Relaxed crystal structures

CuCl2 (C2/m), relaxed in r2SCAN+rVV10:
{"group": "C2/m", "cell": {"a": 6.764, "b": 3.289, "c": 5.764, "beta": 96.36}, "sites": [["Cu", "2a", 0, 0, 0], ["Cl", "4i", 0.6396, 0, 0.237]]}

CuCl2 (P42/mnm), relaxed in r2SCAN+rVV10:
{"group": "P4_2/mnm", "cell": {"a": 6.264, "c": 3.316}, "sites": [["Cu", "2a", 0, 0, 0], ["Cl", "4f", 0.3246, 0.3246, 0]]}

CuCl2 (P21/c), relaxed in r2SCAN+rVV10:
{"group": "P2_1/c", "cell": {"a": 5.607, "b": 3.671, "c": 5.982, "beta": 94.29}, "sites": [["Cu", "2a", 0, 0, 0], ["Cl", "4e", 0.2355, 0.416, 0.8254]]}
